Relaxed point defects in OsRuSi3 (Pbcn)

Each is one defect in a periodic cell, named by the atoms that it adds and removes. Nearby atoms may have rearranged, and its site needn't be the most stable one. Unless it was free, the lattice is the bulk crystal's, which may come from another functional.

One Os vacancy (Os15Ru16Si48, charge -5, atomic moments summing to 0.8 μB), loosely relaxed in r2SCAN:
79
Lattice="0 8.9355 -5.5682 0 8.9355 5.5682 11.1425 0 0" pbc="T T T"
Si 2.09 8.524 -5.087
Ru 0.019 9.324 -4.231
Ru 5.643 9.627 -4.169
Os 8.448 10.639 -4.1
Si 3.851 8.319 -3.377
Si 9.145 8.379 -3.313
Si 0.862 7.128 -3.159
Si 4.595 11.527 -3.167
Si 2.006 9.6 -2.574
Si 6.385 6.304 -2.49
Si 10.343 10.785 -2.503
Si 3.587 5.019 -2.322
Si 3.596 13.974 -2.276
Si 9.708 5.374 -2.205
Si 7.046 9.841 -2.219
Os 2.846 2.813 -1.485
Os 2.75 7.177 -1.464
Ru 0.015 3.754 -1.37
Ru 5.593 4.094 -1.428
Ru 5.588 8.231 -1.396
Ru 0.039 8.592 -1.436
Os 2.814 11.743 -1.442
Ru -0.001 12.699 -1.39
Ru 5.566 13.033 -1.414
Os 8.326 2.764 -1.32
Os 8.43 7.249 -1.34
Os 8.305 11.702 -1.319
Si 1.532 5.334 -0.613
Si 4.042 9.791 -0.608
Si 1.539 14.231 -0.565
Si 7.557 5.023 -0.516
Si 9.177 9.486 -0.501
Si 7.573 13.941 -0.528
Si 0.84 10.719 -0.384
Si 3.907 0.832 -0.33
Si 4.732 6.278 -0.344
Si 4.714 15.257 -0.298
Si 1.097 2.293 0.226
Si 6.391 2.617 0.319
Si 10.332 7.112 0.294
Si 6.398 11.556 0.319
Si 10.332 16.044 0.322
Si 1.976 8.353 0.422
Si 3.524 3.799 0.539
Si 3.554 12.84 0.53
Si 9.583 3.659 0.574
Si 7.031 8.006 0.559
Si 9.668 12.493 0.572
Si 6.967 16.857 0.576
Os 2.818 6.107 1.319
Ru 11.137 9.278 1.345
Os 2.738 10.564 1.325
Os 2.842 15.104 1.317
Ru 5.57 4.837 1.363
Ru 11.141 5.192 1.371
Os 8.312 6.13 1.448
Ru 5.571 9.619 1.388
Ru 5.583 13.743 1.367
Ru 0.008 14.087 1.391
Os 8.322 15.033 1.447
Os 8.421 10.598 1.468
Si 1.653 3.647 2.172
Si 3.956 8.149 2.238
Si 1.418 12.414 2.212
Si 7.529 3.896 2.306
Si 9.165 8.36 2.287
Si 7.568 12.817 2.3
Si 0.837 7.099 2.434
Si 4.754 11.525 2.481
Si 6.358 6.308 3.092
Si 10.371 10.692 3.193
Si 9.744 5.438 3.355
Si 1.949 9.553 3.38
Si 7.103 9.755 3.373
Os 2.696 7.195 4.091
Ru 11.106 8.504 4.097
Os 8.375 7.249 4.237
Ru 5.536 8.237 4.177
Si 9.195 9.478 5.109

One Si vacancy (Os16Ru16Si47, charge +2), relaxed in r2SCAN:
79
Lattice="0 8.9355 -5.5682 0 8.9355 5.5682 11.1425 0 0" pbc="T T T"
Si 1.99 8.373 -5.108
Si 7.083 8.165 -4.95
Os 2.73 10.591 -4.274
Ru 11.135 9.276 -4.194
Ru 5.589 9.73 -4.098
Os 8.401 10.584 -4.094
Si 4.033 8.134 -3.342
Si 9.191 8.347 -3.274
Si 0.84 7.114 -3.125
Si 6.371 6.313 -2.472
Si 10.324 10.76 -2.464
Si 3.613 13.885 -2.375
Si 3.556 5.04 -2.292
Si 2.023 9.525 -2.267
Si 9.64 5.373 -2.214
Si 9.59 14.239 -2.216
Si 7.204 9.707 -2.147
Os 2.833 2.797 -1.475
Os 2.726 7.257 -1.468
Ru 5.604 12.948 -1.453
Ru 11.134 3.765 -1.401
Ru 5.569 4.138 -1.421
Ru 5.56 8.259 -1.371
Ru 0.007 8.588 -1.406
Os 2.797 11.752 -1.433
Ru 11.133 12.708 -1.392
Os 8.305 2.793 -1.323
Os 8.388 7.288 -1.312
Os 8.323 11.743 -1.309
Si 4.135 0.967 -0.555
Si 1.476 5.363 -0.589
Si 4.165 9.953 -0.615
Si 1.525 14.26 -0.585
Si 7.569 5.023 -0.503
Si 9.2 9.507 -0.459
Si 7.525 13.962 -0.455
Si 0.841 1.843 -0.306
Si 4.724 6.296 -0.316
Si 0.842 10.769 -0.327
Si 4.735 15.231 -0.327
Si 6.402 2.633 0.27
Si 10.314 7.095 0.316
Si 6.401 11.565 0.329
Si 10.302 16.002 0.29
Si 3.559 3.862 0.511
Si 1.994 8.38 0.471
Si 3.554 12.84 0.517
Si 9.692 3.507 0.584
Si 7.095 8.097 0.591
Si 9.713 12.445 0.59
Os 2.828 6.136 1.312
Os 2.743 10.587 1.328
Ru 5.58 13.736 1.345
Os 2.844 15.095 1.315
Ru 5.551 4.75 1.402
Ru 11.129 5.147 1.385
Ru 11.137 9.281 1.382
Ru 5.572 9.632 1.409
Ru 11.138 14.095 1.395
Os 8.28 6.147 1.459
Os 8.401 10.601 1.474
Os 8.275 15.112 1.477
Si 1.496 3.556 2.202
Si 3.997 8.115 2.195
Si 1.461 12.473 2.206
Si 7.54 3.879 2.295
Si 9.165 8.356 2.318
Si 7.576 12.855 2.291
Si 0.823 7.084 2.459
Si 4.74 11.575 2.46
Si 6.371 6.365 3.023
Si 10.311 10.748 3.117
Si 1.995 9.493 3.297
Si 7.057 9.827 3.368
Os 2.743 7.234 4.092
Ru 5.569 8.246 4.212
Ru 11.134 8.575 4.164
Os 8.372 7.242 4.259
Si 9.161 9.493 5.08

One Si vacancy (Os16Ru16Si47, charge -2), loosely relaxed in r2SCAN:
79
Lattice="0 8.9355 -5.5682 0 8.9355 5.5682 11.1425 0 0" pbc="T T T"
Si 1.972 8.355 -5.12
Si 7.064 8.151 -4.967
Os 2.69 10.541 -4.26
Ru 11.115 9.269 -4.199
Ru 5.587 9.719 -4.09
Os 8.391 10.595 -4.093
Si 3.944 8.202 -3.337
Si 9.172 8.35 -3.282
Si 0.822 7.095 -3.122
Si 6.352 6.333 -2.484
Si 10.318 10.745 -2.465
Si 3.642 13.873 -2.379
Si 3.578 5.032 -2.317
Si 9.67 5.392 -2.214
Si 2.053 9.509 -2.2
Si 9.634 14.279 -2.207
Si 7.206 9.698 -2.149
Os 2.818 2.811 -1.451
Os 2.697 7.206 -1.482
Ru 11.124 3.751 -1.394
Ru 5.573 4.124 -1.429
Ru 5.537 8.288 -1.394
Ru 11.131 8.572 -1.411
Os 2.767 11.76 -1.436
Ru 11.119 12.689 -1.398
Ru 5.588 13.025 -1.382
Os 8.293 2.786 -1.312
Os 8.376 7.284 -1.316
Os 8.32 11.716 -1.306
Si 4.477 10.298 -0.734
Si 1.581 5.225 -0.569
Si 1.584 14.179 -0.609
Si 4.13 0.967 -0.533
Si 7.544 5.032 -0.495
Si 7.555 13.964 -0.491
Si 9.177 9.488 -0.45
Si 4.729 15.206 -0.358
Si 0.817 1.824 -0.304
Si 4.709 6.317 -0.347
Si 0.839 10.763 -0.315
Si 6.364 2.674 0.327
Si 10.33 7.083 0.312
Si 10.307 16.014 0.29
Si 6.444 11.619 0.367
Si 2.037 8.383 0.456
Si 3.556 12.843 0.511
Si 9.599 3.602 0.593
Si 3.627 3.779 0.602
Si 6.961 7.945 0.592
Si 9.688 12.476 0.575
Ru 5.575 4.844 1.322
Os 2.836 6.129 1.311
Os 2.749 10.593 1.332
Os 2.831 15.094 1.305
Ru 11.137 5.146 1.389
Ru 0.007 9.271 1.382
Ru 5.576 9.633 1.385
Ru 5.561 13.756 1.382
Ru 11.13 14.092 1.383
Os 8.306 6.127 1.464
Os 8.418 10.623 1.476
Os 8.273 15.108 1.468
Si 1.492 3.537 2.19
Si 4.015 8.102 2.188
Si 1.455 12.466 2.196
Si 7.456 3.857 2.336
Si 9.143 8.361 2.276
Si 7.563 12.872 2.32
Si 0.844 7.084 2.441
Si 4.735 11.572 2.462
Si 6.366 6.269 3.118
Si 10.312 10.749 3.115
Si 2.008 9.485 3.296
Si 7.08 9.797 3.355
Os 2.734 7.226 4.084
Os 8.379 7.274 4.245
Ru 5.559 8.256 4.202
Ru 11.137 8.573 4.154
Si 9.164 9.501 5.087

One Si vacancy (Os16Ru16Si47, charge -4), loosely relaxed in r2SCAN:
79
Lattice="0 8.9355 -5.5682 0 8.9355 5.5682 11.1425 0 0" pbc="T T T"
Si 1.979 8.362 -5.091
Si 7.042 8.044 -4.983
Ru 11.117 9.271 -4.173
Ru 5.572 9.642 -4.174
Os 2.734 10.513 -4.214
Os 8.385 10.611 -4.106
Si 3.968 8.153 -3.357
Si 9.112 8.389 -3.264
Si 4.644 11.718 -3.306
Si 0.834 7.064 -3.062
Si 10.316 10.777 -2.474
Si 6.386 6.293 -2.449
Si 3.654 13.989 -2.383
Si 3.607 5.009 -2.297
Si 1.983 9.483 -2.257
Si 9.687 5.368 -2.195
Si 6.922 9.946 -2.2
Os 2.807 2.819 -1.501
Os 2.733 7.229 -1.471
Os 2.814 11.75 -1.473
Ru 0.013 3.745 -1.389
Ru 5.618 4.107 -1.428
Ru 5.557 8.24 -1.387
Ru 11.125 8.575 -1.383
Ru 11.133 12.698 -1.394
Ru 5.568 13.036 -1.391
Os 8.319 2.783 -1.313
Os 8.405 7.242 -1.318
Os 8.292 11.728 -1.326
Si 4.134 1.043 -0.559
Si 4.121 9.896 -0.597
Si 1.56 14.212 -0.6
Si 1.828 4.997 -0.501
Si 7.585 5.017 -0.486
Si 9.101 9.479 -0.503
Si 7.568 13.962 -0.501
Si 0.884 1.846 -0.259
Si 4.686 6.214 -0.318
Si 0.817 10.761 -0.34
Si 4.729 15.25 -0.319
Si 6.355 2.686 0.344
Si 10.339 7.065 0.302
Si 6.403 11.584 0.345
Si 10.319 16.046 0.344
Si 1.979 8.364 0.471
Si 3.587 12.837 0.478
Si 9.716 3.518 0.589
Si 6.94 7.917 0.573
Si 9.686 12.488 0.562
Os 2.793 6.199 1.324
Os 2.739 10.595 1.313
Os 2.836 15.073 1.319
Ru 5.598 4.855 1.416
Ru 0.008 5.154 1.391
Ru 11.139 9.298 1.397
Ru 5.571 9.628 1.395
Ru 5.573 13.761 1.375
Ru -0.001 14.095 1.39
Os 8.323 6.155 1.464
Os 8.414 10.627 1.463
Os 8.303 15.076 1.462
Si 1.774 3.742 2.035
Si 4.025 8.089 2.212
Si 1.471 12.484 2.191
Si 7.585 3.928 2.285
Si 9.13 8.38 2.261
Si 7.562 12.851 2.312
Si 0.819 7.114 2.448
Si 4.738 11.571 2.474
Si 6.381 6.311 3.113
Si 10.329 10.754 3.129
Si 2.011 9.509 3.313
Si 9.722 5.405 3.351
Si 7.061 9.833 3.359
Os 2.723 7.238 4.109
Os 8.401 7.265 4.243
Ru 5.555 8.267 4.188
Ru 0 8.578 4.178
Si 9.15 9.491 5.084

One Si vacancy (Os16Ru16Si47, charge -1, atomic moments summing to 0.9 μB), loosely relaxed in r2SCAN:
79
Lattice="0 8.9355 -5.5682 0 8.9355 5.5682 11.1425 0 0" pbc="T T T"
Si 1.97 8.357 -5.12
Si 7.07 8.157 -4.965
Os 2.691 10.544 -4.256
Ru 11.115 9.27 -4.198
Ru 5.587 9.722 -4.099
Os 8.39 10.595 -4.091
Si 3.951 8.202 -3.336
Si 9.174 8.351 -3.282
Si 0.825 7.098 -3.121
Si 6.353 6.327 -2.491
Si 10.317 10.748 -2.463
Si 3.625 13.875 -2.391
Si 3.565 5.031 -2.311
Si 9.677 5.401 -2.214
Si 2.052 9.514 -2.201
Si 9.648 14.295 -2.208
Si 7.208 9.694 -2.15
Os 2.7 7.213 -1.481
Os 2.82 2.81 -1.45
Ru 11.125 3.753 -1.393
Ru 5.574 4.136 -1.436
Ru 5.54 8.285 -1.393
Ru 11.134 8.578 -1.41
Os 2.783 11.773 -1.427
Ru 11.121 12.694 -1.399
Ru 5.574 12.961 -1.424
Os 8.294 2.785 -1.312
Os 8.376 7.289 -1.318
Os 8.309 11.724 -1.309
Si 4.434 10.252 -0.693
Si 1.572 5.238 -0.571
Si 1.57 14.196 -0.602
Si 4.124 0.962 -0.533
Si 7.555 5.033 -0.505
Si 7.541 13.959 -0.488
Si 9.18 9.493 -0.448
Si 0.819 1.826 -0.301
Si 4.707 6.309 -0.349
Si 0.838 10.766 -0.319
Si 4.724 15.221 -0.349
Si 6.371 2.674 0.317
Si 10.331 7.086 0.309
Si 10.308 16.014 0.294
Si 6.441 11.601 0.37
Si 2.029 8.383 0.455
Si 3.531 12.844 0.544
Si 9.615 3.59 0.589
Si 3.626 3.778 0.605
Si 6.964 7.949 0.589
Si 9.689 12.475 0.575
Ru 5.58 4.835 1.343
Os 2.839 6.133 1.308
Os 2.751 10.591 1.333
Ru 5.571 13.746 1.346
Os 2.836 15.099 1.307
Ru 11.139 5.147 1.386
Ru 0.007 9.276 1.384
Ru 5.577 9.626 1.398
Ru 11.133 14.092 1.385
Os 8.305 6.133 1.459
Os 8.42 10.623 1.477
Os 8.272 15.107 1.466
Si 1.488 3.534 2.193
Si 4.006 8.108 2.188
Si 1.431 12.443 2.204
Si 7.503 3.876 2.313
Si 9.146 8.363 2.279
Si 7.569 12.87 2.316
Si 0.841 7.088 2.437
Si 4.739 11.565 2.472
Si 6.37 6.303 3.095
Si 10.312 10.749 3.117
Si 2.005 9.485 3.299
Si 7.087 9.794 3.358
Os 2.738 7.223 4.084
Os 8.375 7.267 4.246
Ru 5.563 8.256 4.207
Ru 11.137 8.569 4.155
Si 9.168 9.5 5.09

One Si vacancy (Os16Ru16Si47, charge -3, atomic moments summing to 0.9 μB), loosely relaxed in r2SCAN:
79
Lattice="0 8.9355 -5.5682 0 8.9355 5.5682 11.1425 0 0" pbc="T T T"
Si 1.975 8.364 -5.125
Si 6.999 8.048 -4.995
Os 2.69 10.549 -4.261
Ru 11.108 9.263 -4.195
Ru 5.596 9.641 -4.117
Os 8.393 10.621 -4.091
Si 3.947 8.189 -3.353
Si 9.135 8.368 -3.295
Si 0.824 7.103 -3.126
Si 6.363 6.327 -2.477
Si 10.318 10.746 -2.465
Si 3.647 13.87 -2.388
Si 3.581 5.027 -2.322
Si 9.691 5.404 -2.207
Si 2.062 9.508 -2.206
Si 7.145 9.766 -2.174
Si 9.64 14.271 -2.208
Os 2.699 7.206 -1.486
Os 2.824 2.817 -1.445
Ru 11.128 3.75 -1.392
Ru 5.573 4.113 -1.415
Ru 5.545 8.287 -1.402
Ru 11.132 8.576 -1.408
Os 2.775 11.761 -1.436
Ru 11.123 12.687 -1.395
Ru 5.595 13.041 -1.374
Os 8.291 2.784 -1.307
Os 8.384 7.273 -1.321
Os 8.321 11.724 -1.307
Si 4.496 10.307 -0.75
Si 1.601 5.208 -0.567
Si 1.582 14.181 -0.608
Si 4.181 1.002 -0.518
Si 7.55 5.029 -0.499
Si 9.154 9.481 -0.462
Si 7.567 13.964 -0.498
Si 4.705 6.317 -0.358
Si 4.725 15.202 -0.365
Si 0.818 1.827 -0.29
Si 0.842 10.755 -0.322
Si 10.335 7.094 0.317
Si 10.312 16.021 0.301
Si 6.335 2.686 0.397
Si 6.448 11.624 0.373
Si 2.036 8.383 0.454
Si 3.556 12.844 0.514
Si 9.588 3.625 0.596
Si 3.664 3.762 0.621
Si 6.92 7.896 0.585
Si 9.684 12.483 0.58
Ru 5.582 4.892 1.328
Os 2.835 6.132 1.309
Os 2.751 10.591 1.334
Os 2.83 15.092 1.304
Ru 0.001 5.153 1.388
Ru 0.008 9.274 1.385
Ru 5.578 9.633 1.373
Ru 5.562 13.756 1.393
Ru 11.137 14.09 1.387
Os 8.318 6.125 1.459
Os 8.421 10.625 1.475
Os 8.285 15.089 1.464
Si 1.502 3.546 2.189
Si 4.011 8.104 2.184
Si 1.442 12.443 2.199
Si 7.452 3.874 2.341
Si 9.131 8.37 2.27
Si 7.567 12.868 2.328
Si 0.845 7.093 2.441
Si 4.739 11.568 2.463
Si 6.377 6.276 3.124
Si 10.306 10.741 3.13
Si 2.018 9.486 3.309
Si 7.048 9.831 3.358
Os 2.728 7.22 4.082
Os 8.394 7.263 4.241
Ru 5.554 8.249 4.165
Ru 11.136 8.579 4.159
Si 9.143 9.491 5.096

One interstitial Ru atom (Os16Ru17Si48, charge +2), relaxed in r2SCAN:
81
Lattice="0 8.9355 -5.5682 0 8.9355 5.5682 11.1425 0 0" pbc="T T T"
Si 2.021 8.326 -5.066
Os 2.707 10.637 -4.266
Ru 0 9.037 -4.176
Ru 5.57 9.622 -4.177
Os 8.434 10.633 -4.087
Si 4.12 7.997 -3.358
Si 9.121 8.326 -3.286
Si 0.85 7.036 -3.065
Si 4.736 11.555 -3.108
Si 6.375 6.31 -2.495
Si 3.563 5.009 -2.296
Si 1.994 9.495 -2.306
Si 10.244 10.59 -2.344
Si 3.684 14.02 -2.269
Si 9.625 5.324 -2.212
Si 7.054 9.829 -2.217
Si 9.636 14.28 -2.201
Os 2.827 2.773 -1.482
Os 2.741 7.247 -1.462
Os 2.859 11.743 -1.471
Ru 0.031 12.688 -1.468
Ru 5.541 4.093 -1.39
Ru 5.569 8.233 -1.396
Ru 0.013 8.587 -1.37
Ru 5.602 13.029 -1.396
Os 8.284 2.808 -1.314
Ru 11.112 3.753 -1.318
Os 8.391 7.248 -1.319
Os 8.317 11.709 -1.304
Si 1.507 5.347 -0.583
Si 4.1 9.838 -0.591
Si 1.518 14.259 -0.574
Si 7.457 5.086 -0.515
Si 7.579 13.945 -0.487
Si 0.899 1.655 -0.441
Si 9.119 9.448 -0.444
Si 4.74 6.296 -0.332
Si 0.859 10.784 -0.324
Si 4.77 15.245 -0.291
Si 6.406 2.62 0.323
Si 10.294 7.17 0.336
Si 6.397 11.557 0.33
Si 10.293 15.971 0.28
Si 3.636 3.883 0.439
Si 9.416 3.929 0.524
Si 1.995 8.388 0.472
Si 3.582 12.827 0.497
Si 7.031 8.013 0.586
Si 9.682 12.465 0.567
Si 7.032 16.942 0.572
Os 2.839 6.113 1.326
Os 2.743 10.607 1.309
Os 2.853 15.053 1.32
Ru 11.14 2.697 1.391
Ru 5.572 4.834 1.391
Ru 0.002 5.316 1.392
Ru 0 9.32 1.392
Ru 5.572 9.619 1.391
Ru 5.572 13.744 1.391
Ru 0.001 14.059 1.391
Os 8.305 6.112 1.458
Os 8.399 10.606 1.474
Os 8.289 15.054 1.464
Si 4.114 8.012 2.197
Si 1.464 12.467 2.216
Si 1.727 3.925 2.256
Si 7.507 3.882 2.344
Si 9.148 8.389 2.312
Si 7.561 12.828 2.286
Si 0.85 7.17 2.448
Si 4.746 11.557 2.453
Si 6.403 6.295 3.116
Si 10.285 10.784 3.107
Si 2.024 9.448 3.227
Si 7.039 9.842 3.374
Os 2.753 7.248 4.103
Os 8.403 7.246 4.245
Ru 5.574 8.233 4.179
Ru 11.132 8.587 4.154
Si 4.086 9.826 5.001
Si 9.151 9.496 5.088

One interstitial Ru atom (Os16Ru17Si48, charge +4, atomic moments summing to 2 μB), loosely relaxed in r2SCAN:
81
Lattice="0 8.9355 -5.5682 0 8.9355 5.5682 11.1425 0 0" pbc="T T T"
Si 2.012 8.331 -5.062
Os 2.675 10.655 -4.266
Ru 0.001 9.146 -4.177
Ru 5.571 9.622 -4.177
Os 8.467 10.654 -4.087
Si 4.139 7.98 -3.353
Si 9.132 8.331 -3.29
Si 0.849 7.028 -3.07
Si 4.739 11.548 -3.099
Si 6.376 6.321 -2.503
Si 3.572 5.013 -2.309
Si 2.024 9.497 -2.282
Si 10.232 10.607 -2.294
Si 3.711 14.042 -2.266
Si 9.611 5.312 -2.214
Si 7.066 9.829 -2.222
Si 9.599 14.244 -2.177
Os 2.821 2.785 -1.486
Os 2.737 7.245 -1.461
Os 2.864 11.742 -1.461
Ru 0.04 12.685 -1.481
Ru 5.537 4.092 -1.391
Ru 5.572 8.237 -1.396
Ru 0.011 8.579 -1.396
Ru 5.606 13.028 -1.394
Os 8.278 2.806 -1.325
Ru 11.104 3.75 -1.304
Os 8.394 7.249 -1.32
Os 8.323 11.721 -1.3
Si 1.543 5.309 -0.608
Si 4.125 9.858 -0.585
Si 1.532 14.248 -0.571
Si 0.911 1.671 -0.492
Si 7.432 5.106 -0.519
Si 7.57 13.949 -0.475
Si 9.108 9.435 -0.433
Si 4.737 6.296 -0.34
Si 0.864 10.783 -0.311
Si 4.768 15.256 -0.282
Si 6.404 2.613 0.314
Si 10.309 7.152 0.321
Si 6.396 11.552 0.33
Si 10.295 15.964 0.285
Si 3.651 3.881 0.431
Si 9.356 3.943 0.482
Si 2.008 8.388 0.478
Si 3.585 12.83 0.505
Si 7.016 7.987 0.585
Si 9.678 12.469 0.576
Si 7.008 16.92 0.567
Os 2.814 6.101 1.325
Os 2.743 10.609 1.309
Os 2.847 15.065 1.32
Ru 0 2.72 1.392
Ru 5.571 4.843 1.391
Ru 0 5.248 1.392
Ru 0 9.297 1.392
Ru 5.571 9.609 1.391
Ru 5.572 13.751 1.392
Ru 0 14.058 1.391
Os 8.329 6.101 1.458
Os 8.4 10.608 1.474
Os 8.297 15.066 1.463
Si 4.128 7.986 2.198
Si 1.467 12.47 2.207
Si 1.787 3.943 2.301
Si 9.135 8.388 2.306
Si 7.559 12.83 2.278
Si 7.492 3.881 2.352
Si 0.834 7.152 2.462
Si 4.747 11.552 2.453
Si 6.406 6.296 3.124
Si 10.279 10.783 3.094
Si 2.035 9.435 3.216
Si 7.015 9.861 3.368
Os 2.749 7.249 4.104
Os 8.407 7.245 4.245
Ru 5.572 8.238 4.179
Ru 11.133 8.579 4.179
Si 4.075 9.827 5.005
Si 9.12 9.497 5.064

One interstitial Ru atom (Os16Ru17Si48, charge -2), loosely relaxed in r2SCAN:
81
Lattice="0 8.9355 -5.5682 0 8.9355 5.5682 11.1425 0 0" pbc="T T T"
Si 2.03 8.349 -5.07
Si 7.108 8.074 -4.982
Os 2.809 10.594 -4.267
Ru 0.002 9.013 -4.178
Ru 5.572 9.617 -4.177
Os 8.333 10.596 -4.086
Si 4.037 8.072 -3.371
Si 9.115 8.351 -3.283
Si 0.833 7.057 -3.131
Si 4.752 11.566 -3.124
Si 6.374 6.3 -2.509
Si 1.942 9.505 -2.353
Si 3.53 4.987 -2.275
Si 10.291 10.658 -2.346
Si 3.647 13.994 -2.258
Si 9.733 5.433 -2.205
Si 7.038 9.792 -2.201
Os 2.866 2.727 -1.496
Ru 0.01 3.776 -1.463
Os 2.728 7.248 -1.471
Os 2.866 11.713 -1.476
Ru 5.549 4.091 -1.391
Ru 5.555 8.206 -1.395
Ru 0.002 8.579 -1.364
Ru 5.594 13.026 -1.393
Os 8.277 2.778 -1.31
Os 8.385 7.25 -1.318
Os 8.278 11.663 -1.29
Ru 11.133 12.712 -1.321
Si 1.317 5.5 -0.602
Si 4.084 9.809 -0.6
Si 1.41 14.37 -0.581
Si 7.497 5.058 -0.527
Si 9.116 9.454 -0.465
Si 7.613 13.923 -0.509
Si 0.852 1.722 -0.438
Si 4.725 6.26 -0.347
Si 0.849 10.766 -0.332
Si 4.77 15.235 -0.276
Si 6.39 2.631 0.338
Si 6.394 11.556 0.343
Si 10.31 15.993 0.345
Si 3.59 3.883 0.441
Si 10.281 7.181 0.362
Si 2.005 8.388 0.466
Si 3.564 12.83 0.479
Si 9.427 3.866 0.554
Si 7.021 7.985 0.592
Si 9.663 12.456 0.579
Os 2.844 6.103 1.316
Os 2.746 10.59 1.303
Os 2.856 15.038 1.319
Ru 0.001 2.697 1.393
Ru 5.571 4.819 1.391
Ru 0 5.36 1.391
Ru 0 9.302 1.391
Ru 5.572 9.602 1.392
Ru 5.572 13.719 1.392
Ru 0 14.038 1.391
Os 8.298 6.104 1.468
Os 8.396 10.589 1.481
Os 8.288 15.039 1.465
Si 1.716 3.869 2.229
Si 4.124 7.983 2.191
Si 1.481 12.458 2.204
Si 7.553 3.884 2.342
Si 9.138 8.388 2.318
Si 7.581 12.831 2.303
Si 0.861 7.18 2.421
Si 4.749 11.555 2.441
Si 6.418 6.26 3.13
Si 10.294 10.766 3.115
Si 2.027 9.454 3.248
Si 9.825 5.499 3.385
Si 7.056 9.811 3.384
Os 2.759 7.25 4.1
Ru 11.141 8.578 4.146
Ru 5.587 8.206 4.179
Os 8.415 7.247 4.254
Si 4.102 9.79 4.983
Si 9.202 9.505 5.137

One interstitial Ru atom (Os16Ru17Si48, charge -4), loosely relaxed in r2SCAN:
81
Lattice="0 8.9355 -5.5682 0 8.9355 5.5682 11.1425 0 0" pbc="T T T"
Si 2.04 8.387 -5.099
Si 7.013 7.98 -4.966
Ru 0.035 9.262 -4.186
Ru 5.637 9.617 -4.154
Os 2.887 10.386 -4.161
Os 8.469 10.618 -4.101
Si 3.949 8.178 -3.35
Si 9.153 8.393 -3.289
Si 0.834 7.151 -3.187
Si 4.748 11.551 -3.091
Si 1.513 12.688 -3.018
Si 10.339 10.777 -2.46
Si 6.392 6.275 -2.42
Si 3.51 5.011 -2.252
Si 1.962 9.495 -2.25
Si 3.615 13.97 -2.291
Si 9.849 5.595 -2.209
Si 7.078 9.807 -2.21
Si 9.517 14.215 -2.113
Ru 11.088 3.75 -1.797
Os 2.892 2.722 -1.672
Os 2.68 7.236 -1.452
Ru 5.59 4.124 -1.389
Ru 5.557 8.215 -1.388
Ru 11.101 8.557 -1.403
Os 2.874 11.696 -1.416
Ru 5.569 13.041 -1.368
Os 8.288 2.774 -1.311
Os 8.389 7.297 -1.32
Os 8.296 11.745 -1.302
Ru 11.108 12.682 -1.277
Si 0.837 1.715 -0.594
Si 0.983 5.654 -0.616
Si 4.092 9.795 -0.58
Si 1.378 14.418 -0.601
Si 7.649 5.005 -0.483
Si 9.13 9.5 -0.489
Si 7.532 13.957 -0.45
Si 4.682 6.254 -0.328
Si 0.822 10.742 -0.285
Si 4.727 15.248 -0.276
Si 6.438 2.628 0.337
Si 6.397 11.573 0.331
Si 10.28 16.083 0.299
Ru 1.397 3.621 0.402
Si 3.665 3.765 0.423
Si 10.24 7.116 0.408
Si 9.991 3.438 0.48
Si 2.023 8.348 0.529
Si 3.598 12.859 0.476
Si 6.986 8 0.583
Si 9.629 12.512 0.662
Os 2.839 6.163 1.337
Os 2.748 10.59 1.261
Ru 11.127 14.158 1.299
Os 2.838 15.06 1.313
Ru 5.548 4.782 1.419
Ru 11.1 9.233 1.352
Ru 5.569 9.624 1.391
Ru 5.592 13.758 1.4
Os 8.209 6.184 1.503
Os 8.376 10.599 1.462
Os 8.299 15.079 1.48
Ru 10.959 5.279 1.651
Si 1.563 12.58 2.066
Si 7.616 3.901 2.24
Si 4.147 7.952 2.187
Si 9.09 8.382 2.317
Si 7.587 12.866 2.331
Si 4.777 11.598 2.411
Si 0.826 7.147 2.459
Si 10.269 10.727 3.028
Si 6.365 6.269 3.135
Si 2.041 9.445 3.204
Si 7.001 9.86 3.383
Os 2.729 7.25 4.101
Ru 5.549 8.226 4.186
Ru 11.111 8.607 4.151
Os 8.365 7.26 4.28
Si 4.08 9.852 4.981
Si 9.106 9.499 5.06
